Relaxed structures: Im-3m Nb(110) on P-3m1 MgO2H2(0001)

10 cells of Nb(110) on 9 of MgO2H2(0001), with [1-13] along [1-100]; the film is strained by +0.4% and −1.6% in the plane and +1.1% along its normal. The learned potential PET-MAD placed the film on the substrate, for up to three pairs of terminations. DFT then relaxed up to 6 Å on each side of the interface, with the rest of the substrate held and the rest of the film rigid, and the same atoms of each slab alone.

The interface (H72Mg36Nb50O72), relaxed in r2SCAN+rVV10:
230
Lattice="0 5.4035 0 -14.0388 -2.7018 0 0 0 43.2" pbc="T T F"
H -12.468 -1.811 7.137
H -14.028 0.891 7.137
H -10.908 0.891 7.137
H -7.788 0.891 7.137
H -4.668 0.891 7.137
H -1.549 0.891 7.137
H -9.348 3.593 7.137
H -6.228 3.593 7.137
H -3.109 3.593 7.137
O -12.474 -1.805 8.092
O -14.034 0.896 8.092
O -10.914 0.896 8.092
O -7.794 0.896 8.092
O -4.675 0.896 8.092
O -1.555 0.896 8.092
O -9.354 3.598 8.092
O -6.234 3.598 8.092
O -3.115 3.598 8.092
Mg -12.474 -0.004 9.115
Mg -9.355 -0.004 9.115
Mg -6.235 -0.004 9.115
Mg -3.115 -0.004 9.115
Mg -14.034 2.698 9.115
Mg -10.915 2.698 9.115
Mg -7.795 2.698 9.115
Mg -4.675 2.698 9.115
Mg -1.555 2.698 9.115
O -14.032 -0.906 10.162
O -10.912 -0.906 10.162
O -7.793 -0.906 10.162
O -12.472 1.796 10.162
O -9.353 1.796 10.162
O -6.233 1.796 10.162
O -3.113 1.796 10.162
O -4.673 4.498 10.162
O -1.553 4.498 10.162
H -14.037 -0.904 11.121
H -10.917 -0.904 11.121
H -7.797 -0.904 11.121
H -12.477 1.798 11.121
H -9.357 1.798 11.121
H -6.237 1.798 11.121
H -3.118 1.798 11.121
H -4.678 4.5 11.121
H -1.558 4.5 11.121
H -12.479 -1.801 11.742
H -9.359 -1.801 11.742
H -10.919 0.901 11.742
H -7.799 0.901 11.742
H -4.68 0.901 11.742
H -1.56 0.901 11.742
H -6.24 3.602 11.742
H -3.12 3.602 11.742
H 0 3.602 11.742
O -12.479 -1.801 12.706
O -9.359 -1.801 12.706
O -10.919 0.901 12.706
O -7.799 0.901 12.706
O -4.68 0.901 12.706
O -1.56 0.901 12.706
O -6.24 3.602 12.706
O -3.12 3.602 12.706
O 0 3.602 12.706
Mg -12.479 0 13.744
Mg -9.359 0 13.744
Mg -6.24 0 13.744
Mg -3.12 0 13.744
Mg 0 0 13.744
Mg -10.919 2.702 13.744
Mg -7.799 2.702 13.744
Mg -4.68 2.702 13.744
Mg -1.56 2.702 13.744
O -10.919 -0.901 14.782
O -7.799 -0.901 14.782
O -4.68 -0.901 14.782
O -12.479 1.801 14.782
O -9.359 1.801 14.782
O -6.24 1.801 14.782
O -3.12 1.801 14.782
O 0 1.801 14.782
O -1.56 4.503 14.782
H -10.919 -0.901 15.747
H -7.799 -0.901 15.747
H -4.68 -0.901 15.747
H -12.479 1.801 15.747
H -9.359 1.801 15.747
H -6.24 1.801 15.747
H -3.12 1.801 15.747
H 0 1.801 15.747
H -1.56 4.503 15.747
H -12.479 -1.801 16.315
H -9.359 -1.801 16.315
H -10.919 0.901 16.315
H -7.799 0.901 16.315
H -4.68 0.901 16.315
H -1.56 0.901 16.315
H -6.24 3.602 16.315
H -3.12 3.602 16.315
H 0 3.602 16.315
O -12.479 -1.801 17.28
O -9.359 -1.801 17.28
O -10.919 0.901 17.28
O -7.799 0.901 17.28
O -4.68 0.901 17.28
O -1.56 0.901 17.28
O -6.24 3.602 17.28
O -3.12 3.602 17.28
O 0 3.602 17.28
Mg -12.479 0 18.318
Mg -9.359 0 18.318
Mg -6.24 0 18.318
Mg -3.12 0 18.318
Mg 0 0 18.318
Mg -10.919 2.702 18.318
Mg -7.799 2.702 18.318
Mg -4.68 2.702 18.318
Mg -1.56 2.702 18.318
O -10.919 -0.901 19.356
O -7.799 -0.901 19.356
O -4.68 -0.901 19.356
O -12.479 1.801 19.356
O -9.359 1.801 19.356
O -6.24 1.801 19.356
O -3.12 1.801 19.356
O 0 1.801 19.356
O -1.56 4.503 19.356
H -10.91 -1.003 20.31
H -7.791 -0.824 20.313
H -0.118 1.727 20.308
H -12.471 1.833 20.317
H -9.374 1.796 20.317
H -3.21 1.842 20.312
H -6.22 1.866 20.314
H -4.601 4.431 20.311
H -1.389 4.532 20.302
H -13.915 0.786 20.849
H -1.696 0.905 20.833
H -2.917 3.717 20.793
H -12.456 -1.677 20.93
H -10.881 0.665 20.953
H -4.865 0.819 21.003
H -6.326 3.609 21.038
H -9.322 -1.698 21.063
H -7.705 0.968 21.101
O -3.064 3.671 21.742
O -13.978 0.891 21.801
O -1.54 0.923 21.781
O -12.395 -1.8 21.882
O -10.866 0.769 21.908
O -9.368 -1.795 22.019
O -4.738 0.937 21.95
O -6.246 3.575 21.996
O -7.753 0.907 22.058
Mg -10.928 2.555 22.803
Mg -4.528 2.796 22.755
Mg -3.074 0.03 22.91
Mg -14.03 2.696 22.859
Mg -1.518 2.714 22.857
Mg -12.492 -0.017 22.979
Mg -9.339 -0.004 23.091
Mg -6.219 0.008 23.114
Mg -7.807 2.71 23.089
O -3.138 1.84 23.841
O -1.534 4.5 23.838
O -12.461 1.828 23.861
O -0.011 1.78 23.864
O -4.632 4.456 23.919
O -9.428 1.855 23.974
O -7.787 -0.899 24.068
O -10.936 -0.632 24.46
O -6.473 1.746 24.495
H -10.721 -1.528 24.792
H -14.028 -1.034 24.831
H -12.424 1.706 24.828
H -2.949 1.93 24.794
H -5.67 2.233 24.772
H -1.389 4.474 24.801
H -9.412 1.591 24.913
H -4.348 4.476 24.853
H -7.471 -1.12 24.972
Nb -11.235 -0.176 26.713
Nb -6.967 1.748 26.737
Nb -8.408 -0.673 27.097
Nb -14.037 0.419 27.139
Nb -1.415 0.66 27.144
Nb -4.157 1.205 27.137
Nb -12.687 2.834 27.126
Nb -2.799 3.636 27.132
Nb -9.863 2.319 27.198
Nb -5.599 4.154 27.174
Nb -10.528 -1.611 29.328
Nb -6.342 0.255 29.33
Nb -9.115 0.79 29.31
Nb -11.913 1.341 29.323
Nb -7.73 3.229 29.326
Nb -13.307 -1.095 29.363
Nb -3.521 -0.302 29.39
Nb -2.101 2.149 29.384
Nb -4.939 2.663 29.363
Nb -0.686 4.593 29.394
Nb -8.42 -0.695 31.705
Nb -11.228 -0.155 31.705
Nb -14.036 0.385 31.705
Nb -1.401 0.656 31.705
Nb -4.208 1.196 31.705
Nb -7.016 1.736 31.705
Nb -9.824 2.277 31.705
Nb -12.632 2.817 31.705
Nb -2.805 3.627 31.705
Nb -5.612 4.168 31.705
Nb -10.524 -1.64 34.07
Nb -13.332 -1.1 34.07
Nb -3.505 -0.289 34.07
Nb -6.313 0.251 34.07
Nb -9.12 0.791 34.07
Nb -11.928 1.332 34.07
Nb -2.101 2.142 34.07
Nb -4.909 2.683 34.07
Nb -7.717 3.223 34.07
Nb -0.697 4.574 34.07
Nb -8.418 -0.697 36.314
Nb -11.226 -0.156 36.314
Nb -14.034 0.384 36.314
Nb -1.399 0.654 36.314
Nb -4.207 1.195 36.314
Nb -7.014 1.735 36.314
Nb -9.822 2.275 36.314
Nb -12.63 2.816 36.314
Nb -2.803 3.626 36.314
Nb -5.611 4.167 36.314

The strained slab of Im-3m Nb(110) alone (Nb50), relaxed in r2SCAN+rVV10:
50
Lattice="0 5.4035 0 -14.0388 -2.7018 0 0 0 22.4" pbc="T T F"
Nb -8.35 -0.639 6.596
Nb -11.158 -0.098 6.596
Nb -13.966 0.442 6.596
Nb -1.331 0.712 6.596
Nb -4.138 1.252 6.596
Nb -6.946 1.793 6.596
Nb -9.754 2.333 6.596
Nb -12.562 2.874 6.596
Nb -2.734 3.684 6.596
Nb -5.542 4.224 6.596
Nb -10.456 -1.584 8.852
Nb -13.264 -1.044 8.852
Nb -3.437 -0.234 8.852
Nb -6.245 0.307 8.852
Nb -9.052 0.847 8.852
Nb -11.86 1.387 8.852
Nb -2.033 2.198 8.852
Nb -4.841 2.738 8.852
Nb -7.648 3.279 8.852
Nb -0.629 4.63 8.852
Nb -8.35 -0.638 11.198
Nb -11.158 -0.098 11.198
Nb -13.966 0.442 11.198
Nb -1.331 0.712 11.198
Nb -4.139 1.253 11.198
Nb -6.947 1.793 11.198
Nb -9.754 2.333 11.198
Nb -12.562 2.874 11.198
Nb -2.735 3.684 11.198
Nb -5.543 4.225 11.198
Nb -10.455 -1.583 13.562
Nb -13.262 -1.043 13.562
Nb -3.435 -0.233 13.562
Nb -6.243 0.308 13.562
Nb -9.051 0.848 13.562
Nb -11.858 1.389 13.562
Nb -2.031 2.199 13.562
Nb -4.839 2.739 13.562
Nb -7.647 3.28 13.562
Nb -0.627 4.631 13.562
Nb -8.349 -0.64 15.807
Nb -11.157 -0.1 15.807
Nb -13.964 0.441 15.807
Nb -1.329 0.711 15.807
Nb -4.137 1.251 15.807
Nb -6.945 1.792 15.807
Nb -9.753 2.332 15.807
Nb -12.56 2.873 15.807
Nb -2.733 3.683 15.807
Nb -5.541 4.223 15.807
